Relaxed structures: P-3m1 SnS2(0001) on R-3m Bi2Te2S(0001)

4 cells of SnS2(0001) on 3 of Bi2Te2S(0001), with [2-1-10] along [10-10]; the film is strained by +0.7% and +0.7% in the plane and −0.3% along its normal. The learned potential PET-MAD placed the film on the substrate, for up to three pairs of terminations. DFT then relaxed up to 6 Å on each side of the interface, with the rest of the substrate held and the rest of the film rigid, and the same atoms of each slab alone.

The interface (18 Bi, 41 S, 16 Sn and 18 Te atoms), relaxed in r2SCAN+rVV10:
93
Lattice="0 7.3771 0 -6.3888 -3.6886 0 0 0 64.8" pbc="T T F"
Te -6.383 -3.685 6.726
Te -4.253 0.003 6.726
Te -2.124 3.692 6.726
Bi -4.254 -2.454 8.498
Bi -6.384 1.235 8.498
Bi -2.124 1.235 8.498
S -6.384 -1.227 10.24
S -2.125 -1.227 10.24
S -4.254 2.462 10.24
Bi -4.259 0 11.964
Bi 0 0 11.964
Bi -2.13 3.689 11.964
Te -4.259 -2.459 13.741
Te -2.13 1.23 13.741
Te 0 4.918 13.741
Te -2.13 -1.23 16.921
Te -4.259 2.459 16.921
Te 0 2.459 16.921
Bi -4.259 0 18.698
Bi 0 0 18.698
Bi -2.13 3.689 18.698
S -4.259 -2.459 20.428
S -2.13 1.23 20.428
S 0 4.918 20.428
Bi -2.13 -1.23 22.158
Bi -4.259 2.459 22.158
Bi 0 2.459 22.158
Te -4.259 0 23.935
Te 0 0 23.935
Te -2.13 3.689 23.935
Te -4.259 -2.459 27.114
Te -2.13 1.23 27.114
Te 0 4.918 27.114
Bi -2.13 -1.23 28.892
Bi -4.259 2.459 28.892
Bi 0 2.459 28.892
S -4.261 0.028 30.613
S -2.107 3.676 30.615
S -0.021 7.364 30.615
Bi -4.261 -2.456 32.323
Bi -0.003 4.918 32.349
Bi -2.13 1.231 32.355
Te -6.362 -1.245 34.113
Te -2.157 -1.246 34.111
Te -4.26 2.496 34.103
S -4.287 -2.282 37.501
S -1.074 -0.417 37.517
S -4.284 1.383 37.523
S -1.111 3.262 37.514
Sn -5.354 -0.441 38.971
Sn -2.156 1.41 38.983
Sn -5.346 3.253 38.97
Sn -2.158 5.102 38.965
S -3.216 -0.444 40.427
S -0.024 1.415 40.43
S -3.228 3.255 40.428
S -0.028 5.099 40.422
S -4.287 -2.276 43.435
S -1.092 -0.432 43.435
S -4.287 1.413 43.435
S -1.092 3.257 43.435
Sn -5.353 -0.432 44.891
Sn -2.158 1.413 44.891
Sn -5.353 3.257 44.891
Sn -2.158 5.101 44.891
S -3.224 -0.431 46.346
S -0.029 1.413 46.346
S -3.224 3.257 46.346
S -0.029 5.101 46.346
S -4.287 -2.276 49.346
S -1.092 -0.432 49.346
S -4.287 1.413 49.346
S -1.092 3.257 49.346
Sn -5.353 -0.432 50.802
Sn -2.158 1.413 50.802
Sn -5.353 3.257 50.802
Sn -2.158 5.101 50.802
S -3.224 -0.431 52.257
S -0.029 1.413 52.257
S -3.224 3.257 52.257
S -0.029 5.101 52.257
S -4.288 -2.273 55.249
S -1.094 -0.429 55.249
S -4.288 1.415 55.249
S -1.094 3.26 55.249
Sn -5.352 -0.429 56.704
Sn -2.158 1.415 56.704
Sn -5.352 3.26 56.704
Sn -2.158 5.104 56.704
S -3.223 -0.429 58.159
S -0.029 1.415 58.159
S -3.223 3.259 58.159
S -0.029 5.104 58.159

The strained slab of P-3m1 SnS2(0001) alone (32 S and 16 Sn atoms), relaxed in r2SCAN+rVV10:
48
Lattice="0 7.3771 0 -6.3888 -3.6886 0 0 0 34.56" pbc="T T F"
S -4.289 -2.263 6.968
S -1.095 -0.419 6.968
S -4.288 1.426 6.967
S -1.095 3.269 6.969
Sn -5.352 -0.418 8.423
Sn -2.158 1.425 8.424
Sn -5.351 3.271 8.424
Sn -2.157 5.113 8.424
S -3.224 -0.421 9.878
S -0.029 1.425 9.879
S -3.223 3.268 9.879
S -0.028 5.114 9.878
S -4.29 -2.269 12.868
S -1.096 -0.425 12.868
S -4.29 1.419 12.868
S -1.096 3.264 12.868
Sn -5.356 -0.425 14.324
Sn -2.162 1.419 14.324
Sn -5.356 3.263 14.324
Sn -2.162 5.108 14.324
S -3.227 -0.425 15.779
S -0.033 1.419 15.779
S -3.227 3.264 15.779
S -0.033 5.108 15.779
S -4.29 -2.269 18.78
S -1.096 -0.425 18.78
S -4.29 1.419 18.78
S -1.096 3.264 18.78
Sn -5.356 -0.425 20.236
Sn -2.162 1.419 20.236
Sn -5.356 3.263 20.236
Sn -2.162 5.108 20.236
S -3.227 -0.425 21.691
S -0.033 1.419 21.691
S -3.227 3.264 21.691
S -0.033 5.108 21.691
S -4.292 -2.267 24.683
S -1.097 -0.422 24.683
S -4.292 1.422 24.683
S -1.097 3.266 24.683
Sn -5.356 -0.422 26.138
Sn -2.161 1.422 26.138
Sn -5.356 3.266 26.138
Sn -2.161 5.111 26.138
S -3.227 -0.423 27.593
S -0.033 1.422 27.593
S -3.227 3.266 27.593
S -0.033 5.11 27.593
